Relaxed structures: P63/mcm Y5Ge3(0001) on P63mc CdSe(10-10)

1 cell of Y5Ge3(0001) on 2 of CdSe(10-10), with [2-1-10] along [1-21-3]; the film is strained by +2.2% and −4.0% in the plane and +0.8% along its normal. The learned potential PET-MAD placed the film on the substrate, for up to three pairs of terminations. DFT then relaxed up to 6 Å on each side of the interface, with the rest of the substrate held and the rest of the film rigid, and the same atoms of each slab alone.

The interface (24 Cd, 12 Ge, 24 Se and 20 Y atoms), relaxed in r2SCAN+rVV10:
80
Lattice="4.3285 7.0487 0 -4.3285 7.0487 0 0 0 46.08" pbc="T T F"
Se -2.165 4.154 6.585
Se 2.163 4.154 6.585
Cd -2.161 6.536 7.422
Cd 2.167 6.535 7.422
Cd 0 3.524 7.934
Cd 0 10.572 7.934
Se 0.001 0.805 8.053
Se 0.001 7.853 8.053
Se -0.001 4.354 10.487
Se -0.001 11.402 10.487
Cd 0.001 7.003 10.573
Cd 0.001 14.052 10.573
Se -2.164 7.919 11.765
Se 2.164 7.919 11.765
Cd -2.164 10.571 11.765
Cd 2.164 10.571 11.765
Se -2.164 4.394 14.264
Se 2.164 4.394 14.264
Cd -2.164 7.047 14.264
Cd 2.164 7.047 14.264
Se 0 0.87 15.514
Cd 0 3.523 15.514
Se 0 7.919 15.514
Cd 0 10.571 15.514
Se 0 4.394 18.013
Cd 0 7.047 18.013
Se 0 11.443 18.013
Cd 0 14.096 18.013
Se -2.164 7.919 19.262
Se 2.164 7.919 19.262
Cd -2.164 10.571 19.262
Cd 2.164 10.571 19.262
Se -2.164 4.394 21.761
Se 2.164 4.394 21.761
Cd -2.164 7.047 21.761
Cd 2.164 7.047 21.761
Se 0 8.125 22.762
Cd -0.004 3.311 22.87
Cd 0.002 10.785 23.138
Se -0.023 0.703 23.176
Cd 0.017 6.724 24.869
Se 0.229 4.13 25.441
Se -0.194 11.505 25.651
Cd 4.035 7.153 25.92
Se -1.875 7.236 26.66
Cd -2.165 4.034 26.849
Se 1.461 8.109 26.803
Cd 0.333 2.247 27.656
Y -0.798 9.681 27.752
Y 0.463 5.608 27.939
Y -3.074 6.555 29.216
Ge -1.539 4.047 29.56
Ge 2.803 5.308 29.738
Y 2.33 8.154 29.685
Ge -0.776 8.191 30.159
Y 1.244 2.852 30.357
Y 0.347 10.638 31.297
Y 0.031 5.793 31.4
Y 3.51 6.462 32.927
Ge 1.14 8.161 32.991
Ge 1.917 3.919 33.105
Y -1.952 8.138 33.12
Ge -2.402 5.337 33.153
Y -0.837 2.804 33.272
Y 0.233 5.837 34.69
Y 0.231 10.509 34.689
Y 1.28 2.853 36.304
Ge -1.451 3.914 36.304
Ge 2.878 5.385 36.3
Y -3.046 6.449 36.299
Ge -0.705 8.174 36.306
Y 2.427 8.175 36.276
Y 0.22 5.858 37.992
Y 0.222 10.49 37.989
Ge 1.835 3.787 39.255
Ge -2.493 5.508 39.254
Ge 1.308 8.173 39.328
Y -0.929 3.021 39.375
Y 3.399 6.278 39.375
Y -1.712 8.173 39.504

The strained slab of P63/mcm Y5Ge3(0001) alone (12 Ge and 20 Y atoms), relaxed in r2SCAN+rVV10:
32
Lattice="4.3285 7.0487 0 -4.3285 7.0487 0 0 0 25.6" pbc="T T F"
Y 0.223 5.838 7.134
Y 0.229 10.463 7.134
Ge -1.515 3.93 8.523
Ge 2.813 5.32 8.516
Ge -0.728 8.15 8.634
Y 1.256 2.851 8.996
Y -3.072 6.4 8.998
Y 2.32 8.149 8.989
Y 0.171 5.784 10.357
Y 0.166 10.517 10.357
Ge 1.879 3.9 11.975
Ge -2.449 5.352 11.974
Ge 1.137 8.151 11.97
Y -0.846 2.82 12.077
Y 3.483 6.434 12.08
Y -2.001 8.15 12.07
Y 0.185 5.814 13.624
Y 0.183 10.486 13.623
Y 1.233 2.83 15.238
Ge -1.499 3.891 15.238
Ge 2.831 5.362 15.235
Y -3.093 6.426 15.233
Ge -0.753 8.151 15.24
Y 2.379 8.152 15.211
Y 0.172 5.835 16.926
Y 0.175 10.466 16.923
Ge 1.787 3.764 18.189
Ge -2.54 5.484 18.188
Y -0.977 2.997 18.309
Y 3.351 6.255 18.309
Ge 1.26 8.15 18.262
Y -1.76 8.15 18.439

The interface (24 Cd, 12 Ge, 24 Se and 20 Y atoms), relaxed in r2SCAN+rVV10:
80
Lattice="4.3285 7.0487 0 -4.3285 7.0487 0 0 0 48" pbc="T T F"
Se -2.165 4.154 7.032
Se 2.163 4.154 7.032
Cd -2.161 6.536 7.869
Cd 2.167 6.535 7.869
Cd 0 3.524 8.38
Cd 0 10.572 8.38
Se 0.001 0.805 8.5
Se 0.001 7.853 8.5
Se -0.001 4.354 10.934
Se -0.001 11.402 10.934
Cd 0.001 7.003 11.02
Cd 0.001 14.052 11.02
Se -2.164 7.919 12.212
Se 2.164 7.919 12.212
Cd -2.164 10.571 12.212
Cd 2.164 10.571 12.212
Se -2.164 4.394 14.711
Se 2.164 4.394 14.711
Cd -2.164 7.047 14.711
Cd 2.164 7.047 14.711
Se 0 0.87 15.96
Cd 0 3.523 15.96
Se 0 7.919 15.96
Cd 0 10.571 15.96
Se 0 4.394 18.459
Cd 0 7.047 18.459
Se 0 11.443 18.459
Cd 0 14.096 18.459
Se -2.164 7.919 19.709
Se 2.164 7.919 19.709
Cd -2.164 10.571 19.709
Cd 2.164 10.571 19.709
Se -2.164 4.394 22.208
Se 2.164 4.394 22.208
Cd -2.164 7.047 22.208
Cd 2.164 7.047 22.208
Cd 0.001 3.495 23.41
Se -0.023 0.876 23.483
Se 0.024 7.895 23.473
Cd 0.021 10.551 23.46
Se -0.221 11.884 25.742
Cd 0.08 6.663 25.829
Se -0.634 4.122 25.947
Cd 3.908 7.545 26.108
Se -2.122 7.788 26.85
Se 1.685 7.952 27.536
Cd -1.365 10.496 27.582
Y -2.619 5.145 27.767
Cd 0.395 3.298 28.304
Y 2.274 5.981 29.625
Y -1.008 7.918 29.561
Ge 0.269 0.801 29.801
Ge -0.565 5.159 29.988
Ge -0.235 10.676 30.025
Y 2.271 9.455 30.137
Y 1.28 3.099 31.29
Y -3.13 5.662 31.348
Y 0.206 6.161 32.878
Ge -1.382 3.619 32.998
Ge 2.923 5.067 33.001
Ge -2.137 7.891 33.039
Y 0.2 9.61 33.018
Y 3.379 7.863 33.079
Y 1.244 3.17 34.615
Y -3.086 5.546 34.614
Y -0.875 7.889 36.141
Ge 0.3 0.807 36.239
Ge -0.466 5.106 36.222
Y 2.285 6.173 36.175
Y 2.281 9.6 36.189
Ge -0.422 10.692 36.25
Y 1.242 3.168 37.749
Y -3.064 5.573 38.007
Y 0.114 6.211 39.229
Y 3.411 7.825 39.3
Y 0.214 9.705 39.269
Ge -1.266 3.597 39.422
Ge 2.816 5.05 39.402
Ge -2.161 8.009 39.462
Y 1.217 3.218 40.904

The strained slab of P63/mcm Y5Ge3(0001) alone (12 Ge and 20 Y atoms), relaxed in r2SCAN+rVV10:
32
Lattice="4.3285 7.0487 0 -4.3285 7.0487 0 0 0 25.6" pbc="T T F"
Y -3.167 5.521 6.471
Ge 0.205 0.762 7.87
Ge -0.66 5.169 7.933
Ge -0.419 10.732 7.973
Y 2.166 6.087 8.145
Y -1.06 7.965 8.151
Y 2.284 9.621 8.199
Y 1.13 3.176 9.448
Y -3.193 5.605 9.656
Ge -1.472 3.653 11.173
Ge 2.821 5.102 11.155
Y 0.107 6.19 11.197
Ge -2.222 7.943 11.179
Y 0.115 9.645 11.213
Y 3.287 7.91 11.268
Y 1.149 3.204 12.807
Y -3.181 5.581 12.806
Y -0.97 7.923 14.333
Ge 0.205 0.842 14.43
Ge -0.561 5.141 14.414
Y 2.19 6.208 14.367
Y 2.186 9.634 14.381
Ge -0.517 10.727 14.442
Y 1.146 3.203 15.941
Y -3.159 5.607 16.199
Y 0.019 6.246 17.421
Y 3.316 7.859 17.492
Y 0.119 9.739 17.461
Ge -1.361 3.631 17.613
Ge 2.721 5.084 17.594
Ge -2.256 8.044 17.654
Y 1.121 3.252 19.096

The interface (24 Cd, 12 Ge, 24 Se and 20 Y atoms), relaxed in r2SCAN+rVV10:
80
Lattice="4.3285 7.0487 0 -4.3285 7.0487 0 0 0 48" pbc="T T F"
Se -2.165 4.154 7.116
Se 2.163 4.154 7.116
Cd -2.161 6.536 7.953
Cd 2.167 6.535 7.953
Cd 0 3.524 8.465
Cd 0 10.572 8.465
Se 0.001 0.805 8.584
Se 0.001 7.853 8.584
Se -0.001 4.354 11.018
Se -0.001 11.402 11.018
Cd 0.001 7.003 11.104
Cd 0.001 14.052 11.104
Se -2.164 7.919 12.296
Se 2.164 7.919 12.296
Cd -2.164 10.571 12.296
Cd 2.164 10.571 12.296
Se -2.164 4.394 14.795
Se 2.164 4.394 14.795
Cd -2.164 7.047 14.795
Cd 2.164 7.047 14.795
Se 0 0.87 16.045
Cd 0 3.523 16.045
Se 0 7.919 16.045
Cd 0 10.571 16.045
Se 0 4.394 18.544
Cd 0 7.047 18.544
Se 0 11.443 18.544
Cd 0 14.096 18.544
Se -2.164 7.919 19.793
Se 2.164 7.919 19.793
Cd -2.164 10.571 19.793
Cd 2.164 10.571 19.793
Se -2.164 4.394 22.292
Se 2.164 4.394 22.292
Cd -2.164 7.047 22.292
Cd 2.164 7.047 22.292
Se 0.043 8.013 23.414
Se -0.001 0.848 23.542
Cd -0.004 3.487 23.528
Cd 0.004 10.681 23.641
Cd 0.241 6.807 25.701
Se -0.371 4.261 26.045
Cd -4.125 7.072 26.058
Se -0.418 11.569 26.123
Se -1.834 8.135 26.763
Se 2.238 7.664 27.465
Cd 1.704 11.032 27.591
Cd 1.694 3.503 27.664
Y -0.213 7.534 29.023
Y 3.257 5.753 29.561
Y -1.085 2.175 29.764
Ge 0.53 4.768 29.781
Ge -3.195 7.482 29.865
Ge 0.519 10.239 29.876
Y -2.097 5.198 31.062
Y -2.123 9.802 31.079
Y 1.177 5.775 32.709
Y 0.005 0.423 32.821
Ge -0.434 3.236 32.834
Ge -1.215 7.483 32.845
Y 1.165 9.197 32.756
Ge -0.434 11.719 32.826
Y -2.13 5.147 34.425
Y -2.131 9.819 34.425
Y 0.105 7.484 35.942
Y -1.087 2.14 35.961
Y 3.244 5.784 35.957
Ge 0.509 4.676 36.093
Ge -3.045 7.483 36.088
Ge 0.506 10.291 36.096
Y -2.104 5.146 37.703
Y -2.101 9.817 37.702
Y 1.144 5.773 39.136
Y 1.15 9.184 39.138
Y -0.034 0.432 39.207
Ge -0.375 3.309 39.545
Ge -1.293 7.479 39.484
Ge -0.374 11.648 39.542
Y -2.162 5.132 40.899
Y -2.157 9.835 40.899

The strained slab of P63/mcm Y5Ge3(0001) alone (12 Ge and 20 Y atoms), relaxed in r2SCAN+rVV10:
32
Lattice="4.3285 7.0487 0 -4.3285 7.0487 0 0 0 25.6" pbc="T T F"
Y -0.129 7.451 7.175
Y -0.976 2.271 7.297
Y 3.352 5.582 7.298
Ge -3.182 7.451 7.289
Ge 0.601 4.769 7.362
Ge 0.601 10.133 7.362
Y -2.101 5.144 8.633
Y -2.101 9.758 8.632
Y 0.022 0.403 10.346
Y 1.171 5.727 10.312
Y 1.171 9.176 10.312
Ge -0.419 3.206 10.39
Ge -1.192 7.451 10.376
Ge -0.418 11.697 10.391
Y -2.121 5.115 11.989
Y -2.122 9.787 11.989
Y -1.078 2.108 13.525
Y 3.253 5.751 13.521
Y 0.114 7.452 13.506
Ge 0.517 4.644 13.658
Ge -3.037 7.451 13.652
Ge 0.515 10.258 13.661
Y -2.095 5.114 15.268
Y -2.092 9.785 15.266
Y 1.153 5.741 16.7
Y 1.159 9.152 16.702
Y -0.025 0.4 16.771
Ge -1.284 7.447 17.049
Ge -0.366 3.277 17.109
Ge -0.365 11.616 17.106
Y -2.154 5.1 18.463
Y -2.148 9.803 18.463
